Relaxed structures: Pnma TiSi(110) on Fm-3m K2S(110)

1 cell of TiSi(110) on 1 of K2S(110), with [001] along [1-10]; the film is strained by +4.4% and −1.1% in the plane and −0.7% along its normal. The learned potential PET-MAD placed the film on the substrate, for up to three pairs of terminations. DFT then relaxed up to 6 Å on each side of the interface, with the rest of the substrate held and the rest of the film rigid, and the same atoms of each slab alone.

The interface (14 K, 7 S, 16 Si and 16 Ti atoms), relaxed in r2SCAN+rVV10:
53
Lattice="5.2082 0 0 0 7.3655 0 0 0 43.2" pbc="T T F"
K 2.602 1.71 6.872
K 2.602 5.657 6.87
S 5.204 7.364 7.039
S 2.598 3.683 9.387
K 5.205 1.86 9.499
K 5.205 5.505 9.503
S 0 0 12.051
K 2.604 1.841 12.051
K 2.604 5.524 12.051
K 0 1.841 14.655
S 2.604 3.683 14.655
K 0 5.524 14.655
S 0 0 17.259
K 2.604 1.841 17.259
K 2.604 5.524 17.259
K 5.195 1.863 19.82
S 2.599 3.671 19.834
K 0.003 5.489 19.86
K 2.561 1.721 22.301
S 5.144 7.302 22.37
K 2.67 5.168 22.706
Ti 0.031 0.534 24.686
Si 2.616 7.257 25.048
Si 0.186 3.064 25.119
Ti 2.649 2.357 25.825
Si 3.934 4.529 26.343
Ti 1.399 5.176 26.263
Si 1.276 0.271 26.912
Ti 3.972 6.93 27.268
Ti 0.051 2.366 27.73
Si 2.752 1.645 28.2
Si 0.096 4.808 28.415
Ti 2.647 4.119 28.795
Ti 1.355 6.894 29.338
Si 3.868 6.197 29.71
Si 1.261 2.011 30.016
Ti 3.955 1.294 30.409
Ti 0.052 4.11 30.903
Si 2.75 3.398 31.299
Si 0.14 6.555 31.573
Ti 2.646 5.857 31.941
Ti 1.35 1.262 32.492
Si 3.902 0.563 32.871
Si 1.237 3.713 33.099
Ti 3.959 2.998 33.544
Ti 0.041 5.79 34.01
Si 2.704 5.105 34.355
Si 0.104 0.819 34.925
Ti 2.654 0.179 35.039
Ti 1.372 3.007 35.487
Si 3.864 2.275 36.11
Ti 4.063 4.752 36.371
Si 1.472 5.478 36.351

The strained slab of Pnma TiSi(110) alone (16 Si and 16 Ti atoms), relaxed in r2SCAN+rVV10:
32
Lattice="5.2082 0 0 0 7.3655 0 0 0 25.6" pbc="T T F"
Ti 5.159 0.561 7.054
Si 2.531 7.189 7.082
Si 0.161 3.028 7.329
Ti 2.637 2.298 7.928
Ti 1.374 5.135 8.385
Si 3.917 4.486 8.505
Si 1.315 0.213 9.079
Ti 3.984 6.899 9.393
Ti 0.052 2.304 9.905
Si 2.754 1.611 10.341
Si 0.097 4.759 10.562
Ti 2.643 4.075 10.949
Ti 1.36 6.844 11.488
Si 3.874 6.155 11.849
Si 1.268 1.958 12.171
Ti 3.961 1.244 12.555
Ti 0.058 4.059 13.049
Si 2.756 3.347 13.445
Si 0.146 6.504 13.719
Ti 2.653 5.807 14.086
Ti 1.357 1.211 14.638
Si 3.908 0.512 15.017
Si 1.243 3.662 15.245
Ti 3.966 2.947 15.69
Ti 0.047 5.74 16.155
Si 2.711 5.054 16.501
Si 0.111 0.769 17.071
Ti 2.66 0.129 17.185
Ti 1.378 2.956 17.633
Si 3.871 2.225 18.255
Ti 4.069 4.701 18.517
Si 1.479 5.428 18.497

The interface (14 K, 7 S, 16 Si and 16 Ti atoms), relaxed in r2SCAN+rVV10:
53
Lattice="5.2082 0 0 0 7.3655 0 0 0 43.2" pbc="T T F"
K 2.602 1.71 6.683
K 2.602 5.657 6.682
S 5.204 7.364 6.851
S 2.598 3.683 9.198
K 5.205 1.86 9.311
K 5.205 5.505 9.315
S 0 0 11.862
K 2.604 1.841 11.862
K 2.604 5.524 11.862
K 0 1.841 14.466
S 2.604 3.683 14.466
K 0 5.524 14.466
S 0 0 17.07
K 2.604 1.841 17.07
K 2.604 5.524 17.07
K 5.19 1.895 19.64
S 2.597 3.617 19.602
K 0 5.376 19.642
K 2.557 0.999 21.349
S 5.147 7 22.184
K 2.707 4.976 22.731
Si 2.37 1.002 24.332
Ti 5.04 0.32 24.521
Si 3.797 2.487 25.379
Ti 1.097 3.013 25.392
Si 1.149 5.532 25.688
Ti 3.727 4.833 26.33
Ti 2.458 0.246 26.739
Si 4.971 6.931 27.052
Si 2.424 2.707 27.453
Ti 5.075 2.02 27.794
Ti 1.146 4.822 28.27
Si 3.848 4.103 28.729
Si 1.207 7.284 28.963
Ti 3.737 6.574 29.355
Ti 2.437 2.012 29.877
Si 4.951 1.299 30.274
Si 2.349 4.468 30.56
Ti 5.045 3.754 30.957
Ti 1.13 6.547 31.429
Si 3.839 5.832 31.831
Si 1.248 1.627 32.106
Ti 3.749 0.907 32.547
Ti 2.449 3.714 33.017
Si 5 3.007 33.372
Si 2.352 6.184 33.671
Ti 5.05 5.455 34.066
Ti 1.089 0.85 34.503
Si 3.728 0.147 35.136
Si 1.145 3.216 35.435
Ti 3.709 2.685 35.474
Ti 2.436 5.318 35.996
Si 5.027 4.797 36.575

The strained slab of Pnma TiSi(110) alone (16 Si and 16 Ti atoms), relaxed in r2SCAN+rVV10:
32
Lattice="5.2082 0 0 0 7.3655 0 0 0 25.6" pbc="T T F"
Si 2.426 0.867 6.621
Ti 5.055 0.327 7.194
Si 3.767 2.448 7.74
Ti 1.109 2.965 7.712
Si 1.15 5.497 8.066
Ti 3.723 4.8 8.68
Ti 2.47 0.199 9.12
Si 4.977 6.838 9.523
Si 2.417 2.661 9.815
Ti 5.073 1.957 10.168
Ti 1.154 4.757 10.657
Si 3.849 4.047 11.101
Si 1.234 7.227 11.363
Ti 3.741 6.516 11.762
Ti 2.445 1.956 12.261
Si 4.959 1.243 12.657
Si 2.356 4.412 12.944
Ti 5.053 3.698 13.34
Ti 1.137 6.49 13.812
Si 3.847 5.776 14.214
Si 1.256 1.57 14.489
Ti 3.756 0.851 14.931
Ti 2.456 3.658 15.401
Si 5.008 2.951 15.756
Si 2.36 6.128 16.055
Ti 5.057 5.399 16.449
Ti 1.097 0.794 16.887
Si 3.736 0.091 17.52
Si 1.152 3.16 17.818
Ti 3.717 2.629 17.858
Ti 2.444 5.261 18.379
Si 5.034 4.741 18.959
